Relaxed crystal structures

AuAsS2 (R-3), relaxed in r2SCAN+rVV10:
{"group": "R-3", "cell": {"a": 14.166, "c": 8.801}, "sites": [["Au", "18f", 0.0913, 0.3033, 0.494], ["As", "18f", 0.1621, 0.0405, 0.1713], ["S", "18f", 0.8459, 0.9635, 0.2947], ["S", "18f", 0.2988, 0.0737, 0.3431]]}

AgAsSe2 (C2/c), relaxed in r2SCAN+rVV10:
{"group": "C2/c", "cell": {"a": 13.22, "b": 4.414, "c": 13.019, "beta": 95.09}, "sites": [["Ag", "4e", 0, 1.0702, 0.25], ["Ag", "4b", 0, 0.5, 0], ["As", "8f", 0.2653, 0.0684, 0.1347], ["Se", "8f", 0.1476, 0.4528, 0.193], ["Se", "8f", 0.1056, 0.0968, 0.9231]]}

AgAsS2 (R-3), relaxed in r2SCAN+rVV10:
{"group": "R-3", "cell": {"a": 9.628, "c": 20.354}, "sites": [["Ag", "18f", 0.4648, 0.2826, 1], ["As", "18f", 0.1854, 0.2226, 0.1352], ["S", "18f", 0.2257, 0.0376, 0.0794], ["S", "18f", 0.3734, 0.4328, 0.0751]]}

AgAsS2 (C2/c), relaxed in r2SCAN+rVV10:
{"group": "C2/c", "cell": {"a": 10.215, "b": 13.46, "c": 18.924, "beta": 122.77}, "sites": [["Ag", "8f", 0.4542, 0.0885, 0.1528], ["Ag", "8f", 0.3178, 0.7933, 0.1013], ["Ag", "8f", 0.112, 0.2939, 0.043], ["As", "8f", 0.1361, 0.1041, 0.1998], ["As", "8f", 0.0351, 0.8506, 0.1631], ["As", "8f", 0.735, 0.032, 0.0589], ["S", "8f", 0.2194, 0.9576, 0.1742], ["S", "8f", 0.9227, 0.1359, 0.0663], ["S", "8f", 0.8229, 0.8921, 0.0293], ["S", "8f", 0.2885, 0.2019, 0.1798], ["S", "8f", 0.1029, 0.7233, 0.1132], ["S", "8f", 0.5476, 0.0674, 0.9245]]}

AgAsS2 (P-1), no spin, relaxed in r2SCAN+rVV10:
{"group": "P-1", "cell": {"a": 8.492, "b": 8.587, "c": 8.539, "alpha": 107.89, "beta": 66.52, "gamma": 106.68}, "sites": [["Ag", "2i", 0.1262, 0.4675, 0.3157], ["Ag", "2i", 0.3554, 0.0525, 0.2066], ["Ag", "2i", -0.2539, 0.3855, 0.1037], ["As", "2i", -0.2849, 0.133, 0.4137], ["As", "2i", -0.0919, -0.1954, 0.3325], ["As", "2i", -0.4057, -0.2602, 0.133], ["S", "2i", -0.0091, 0.0751, 0.311], ["S", "2i", -0.3303, 0.0266, 0.1469], ["S", "2i", -0.131, -0.3068, 0.0628], ["S", "2i", -0.2111, 0.3963, 0.3874], ["S", "2i", 0.1815, -0.2415, 0.2251], ["S", "2i", -0.4025, -0.3377, -0.144]]}

AgAsS2 (P-1), no spin, relaxed in r2SCAN+rVV10:
{"group": "P-1", "cell": {"a": 8.495, "b": 8.587, "c": 10.083, "alpha": 53.7, "beta": 84.7, "gamma": 106.73}, "sites": [["Ag", "2i", 0.1266, 0.1519, 0.3156], ["Ag", "2i", 0.3558, -0.1536, 0.2059], ["Ag", "2i", -0.2539, 0.2817, 0.1038], ["As", "2i", -0.2849, -0.2809, 0.4137], ["As", "2i", -0.0919, -0.5281, 0.3325], ["As", "2i", -0.4058, -0.3936, 0.1333], ["S", "2i", -0.0091, -0.236, 0.3111], ["S", "2i", -0.3302, -0.1204, 0.1469], ["S", "2i", -0.1312, -0.3695, 0.0628], ["S", "2i", -0.2108, 0.0087, 0.3874], ["S", "2i", 0.1814, -0.4666, 0.225], ["S", "2i", -0.4027, -0.194, -0.1437]]}

AgAsS2 (P-1), relaxed in PBEsol:
{"group": "P-1", "cell": {"a": 8.408, "b": 8.501, "c": 9.997, "alpha": 53.32, "beta": 85.73, "gamma": 106.84}, "sites": [["Ag", "2i", 0.1382, 0.1508, 0.3111], ["Ag", "2i", 0.3609, -0.1484, 0.1975], ["Ag", "2i", -0.2495, 0.2876, 0.1004], ["As", "2i", -0.2797, -0.2846, 0.4207], ["As", "2i", -0.0882, -0.5394, 0.3411], ["As", "2i", -0.4072, -0.3994, 0.1382], ["S", "2i", -0.0026, -0.241, 0.3172], ["S", "2i", -0.3288, -0.1204, 0.1492], ["S", "2i", -0.1299, -0.3713, 0.0647], ["S", "2i", -0.1925, 0.0215, 0.3784], ["S", "2i", 0.1899, -0.4661, 0.2247], ["S", "2i", -0.4076, -0.193, -0.1437]]}

AgAsS2 (P-1), relaxed in r2SCAN+rVV10:
{"group": "P-1", "cell": {"a": 8.546, "b": 8.589, "c": 16.252, "alpha": 89.53, "beta": 68.05, "gamma": 107.58}, "sites": [["Ag", "2i", 0.1443, 0.5276, 0.407], ["Ag", "2i", 0.3812, 0.1477, 0.3495], ["Ag", "2i", -0.2246, 0.5129, 0.2927], ["Ag", "2i", -0.0827, -0.2023, 0.088], ["Ag", "2i", -0.3057, 0.1724, 0.1187], ["Ag", "2i", 0.2869, -0.1907, 0.1947], ["As", "2i", -0.2755, 0.1591, 0.4528], ["As", "2i", -0.0809, -0.1425, 0.4157], ["As", "2i", -0.3828, -0.1419, 0.316], ["As", "2i", 0.3567, 0.1693, 0.0341], ["As", "2i", 0.152, 0.4745, 0.0735], ["As", "2i", 0.4465, 0.4684, 0.1777], ["S", "2i", 0.0053, 0.1368, 0.4029], ["S", "2i", -0.3017, 0.142, 0.3162], ["S", "2i", -0.1051, -0.1646, 0.2778], ["S", "2i", -0.1966, 0.4323, 0.4388], ["S", "2i", 0.198, -0.1516, 0.361], ["S", "2i", 0.4276, 0.4529, 0.319], ["S", "2i", 0.076, 0.1941, 0.0757], ["S", "2i", 0.3687, 0.1851, 0.1729], ["S", "2i", 0.1663, 0.4854, 0.2131], ["S", "2i", 0.2567, -0.1059, 0.0513], ["S", "2i", -0.1294, 0.4737, 0.124], ["S", "2i", -0.3676, -0.1325, 0.1756]]}

AgAsSe2 (P-1), relaxed in r2SCAN+rVV10:
{"group": "P-1", "cell": {"a": 8.829, "b": 8.891, "c": 8.881, "alpha": 108.05, "beta": 65.33, "gamma": 106.63}, "sites": [["Ag", "2i", 0.1101, 0.468, 0.3193], ["Ag", "2i", 0.3569, 0.0593, 0.2088], ["Ag", "2i", -0.2549, 0.3866, 0.1054], ["As", "2i", -0.2939, 0.1343, 0.4218], ["As", "2i", -0.0929, -0.1927, 0.3376], ["As", "2i", -0.4072, -0.2605, 0.1352], ["Se", "2i", -0.006, 0.0839, 0.3136], ["Se", "2i", -0.3281, 0.0321, 0.1455], ["Se", "2i", -0.1248, -0.3083, 0.0595], ["Se", "2i", -0.2264, 0.4075, 0.3984], ["Se", "2i", 0.1915, -0.2397, 0.2212], ["Se", "2i", -0.3972, -0.3459, -0.1526]]}

AgAsSe2 (P-1), relaxed in PBEsol:
{"group": "P-1", "cell": {"a": 8.742, "b": 8.775, "c": 8.734, "alpha": 107.74, "beta": 65.67, "gamma": 106.74}, "sites": [["Ag", "2i", 0.113, 0.4617, 0.3162], ["Ag", "2i", 0.364, 0.06, 0.2002], ["Ag", "2i", -0.2504, 0.3868, 0.1016], ["As", "2i", -0.2919, 0.1354, 0.431], ["As", "2i", -0.0891, -0.1947, 0.3481], ["As", "2i", -0.4086, -0.2622, 0.1416], ["Se", "2i", 0.0014, 0.0862, 0.3181], ["Se", "2i", -0.3248, 0.0354, 0.1475], ["Se", "2i", -0.1213, -0.3084, 0.0608], ["Se", "2i", -0.2187, 0.4113, 0.3946], ["Se", "2i", 0.2018, -0.2381, 0.2213], ["Se", "2i", -0.3997, -0.349, -0.1525]]}
